Relaxed structures: R-3c Cr2O3(01-12) on R-3c Ga2O3(01-12)

1 cell of Cr2O3(01-12) on 1 of Ga2O3(01-12), with [2-1-10] along [2-1-10]; the film is strained by +0.9% and −0.8% in the plane and −0.5% along its normal. The learned potential PET-MAD placed the film on the substrate, for up to three pairs of terminations. DFT then relaxed up to 6 Å on each side of the interface, with the rest of the substrate held and the rest of the film rigid, and the same atoms of each slab alone.

The interface (20 Cr, 20 Ga and 60 O atoms), relaxed in r2SCAN+rVV10:
100
Lattice="4.9855 0 0 0 5.3197 0 0 0 48" pbc="T T F"
O 1.763 0.865 6.614
O 0.734 3.525 6.615
Ga 2.32 2.64 7.04
Ga 0.178 5.299 7.039
O 4.029 1.434 7.604
O 3.454 4.095 7.603
Ga 2.539 0.275 8.415
Ga 4.943 2.933 8.415
O 1.713 2.186 8.847
O 0.785 4.846 8.846
O 3.261 0.429 10.2
O 4.22 3.087 10.2
Ga 2.491 2.326 10.572
Ga 0.003 4.985 10.57
O 0.98 1.133 11.329
O 1.513 3.793 11.329
Ga 0 2.605 12.093
Ga 2.493 5.265 12.093
O 3.249 1.842 12.43
O 4.229 4.502 12.43
O 1.736 0.101 13.858
O 0.756 2.76 13.858
Ga 2.493 1.997 14.195
Ga 0 4.657 14.195
O 4.005 0.809 14.959
O 3.473 3.469 14.959
Ga 0 2.281 15.724
Ga 2.493 4.941 15.724
O 1.736 1.518 16.061
O 0.756 4.178 16.061
O 4.229 2.437 17.489
O 3.249 5.097 17.489
Ga 2.493 1.674 17.826
Ga 0 4.333 17.826
O 0.979 0.485 18.585
O 1.513 3.144 18.585
Ga 4.984 1.953 19.348
Ga 2.493 4.613 19.348
O 3.248 1.195 19.686
O 4.228 3.854 19.685
O 0.758 2.112 21.103
O 1.731 4.773 21.103
Ga 2.495 1.356 21.448
Ga 4.98 4.015 21.448
O 4.002 0.165 22.204
O 3.473 2.825 22.205
Ga 0.01 1.632 22.952
Ga 2.478 4.292 22.952
O 1.736 0.878 23.306
O 0.751 3.538 23.306
O 4.226 1.793 24.714
O 3.247 4.452 24.714
Cr 2.486 0.949 25.121
Cr 0.001 3.609 25.121
O 1.522 2.501 25.829
O 0.965 5.161 25.829
Cr 4.983 1.39 26.535
Cr 2.489 4.05 26.535
O 3.261 0.543 26.932
O 4.211 3.202 26.932
O 0.761 1.425 28.34
O 1.724 4.085 28.34
Cr 2.494 0.583 28.734
Cr 4.978 3.242 28.734
O 3.463 2.124 29.444
O 4.008 4.784 29.444
Cr 0.012 0.97 30.162
Cr 2.473 3.631 30.162
O 1.746 0.291 30.549
O 0.74 2.951 30.549
O 4.239 1.15 31.949
O 3.233 3.809 31.95
Cr 2.506 0.47 32.335
Cr 4.966 3.129 32.336
O 1.474 1.848 33.053
O 1.011 4.509 33.052
Cr 4.966 0.57 33.768
Cr 2.505 3.229 33.767
O 4.239 2.549 34.154
O 3.232 5.21 34.154
O 0.74 0.748 35.555
O 1.746 3.408 35.554
Cr 2.473 0.068 35.941
Cr 0.013 2.728 35.941
O 3.504 1.448 36.657
O 3.967 4.107 36.658
Cr 4.97 0.277 37.402
Cr 2.501 2.937 37.403
O 0.772 2.188 37.789
O 1.715 4.849 37.789
O 4.202 0.414 39.135
O 3.27 3.074 39.135
Cr 0.04 2.332 39.572
Cr 2.447 4.991 39.572
O 1.528 1.165 40.386
O 0.961 3.827 40.385
Cr 2.66 2.629 40.944
Cr 4.812 5.288 40.944
O 4.246 1.743 41.367
O 3.227 4.402 41.368

The strained slab of R-3c Cr2O3(01-12) alone (20 Cr and 30 O atoms), relaxed in r2SCAN+rVV10:
50
Lattice="4.9855 0 0 0 5.3197 0 0 0 30.24" pbc="T T F"
O 4.193 1.839 6.832
O 3.273 4.499 6.832
Cr 2.599 0.936 7.281
Cr 4.867 3.596 7.281
O 1.514 2.497 7.842
O 0.966 5.157 7.842
Cr 0.013 1.379 8.568
Cr 2.467 4.039 8.568
O 3.264 0.53 9.028
O 4.201 3.19 9.028
O 0.767 1.399 10.41
O 1.713 4.059 10.41
Cr 2.481 0.556 10.816
Cr 4.984 3.216 10.816
O 3.462 2.094 11.524
O 4.004 4.753 11.524
Cr 0.009 0.94 12.235
Cr 2.471 3.601 12.235
O 1.744 0.261 12.622
O 0.737 2.921 12.622
O 4.236 1.12 14.022
O 3.23 3.779 14.023
Cr 2.503 0.44 14.408
Cr 4.963 3.099 14.409
O 1.472 1.818 15.126
O 1.009 4.479 15.125
Cr 4.963 0.54 15.841
Cr 2.502 3.199 15.84
O 4.236 2.519 16.227
O 3.23 5.18 16.228
O 0.737 0.718 17.628
O 1.744 3.378 17.627
Cr 2.471 0.038 18.014
Cr 0.01 2.699 18.014
O 3.502 1.418 18.73
O 3.964 4.077 18.731
Cr 4.967 0.247 19.475
Cr 2.498 2.907 19.476
O 0.769 2.159 19.863
O 1.712 4.819 19.862
O 4.2 0.384 21.208
O 3.268 3.044 21.208
Cr 0.037 2.302 21.645
Cr 2.444 4.961 21.645
O 1.525 1.136 22.459
O 0.958 3.797 22.458
Cr 2.657 2.599 23.017
Cr 4.81 5.258 23.017
O 4.244 1.713 23.44
O 3.224 4.372 23.442
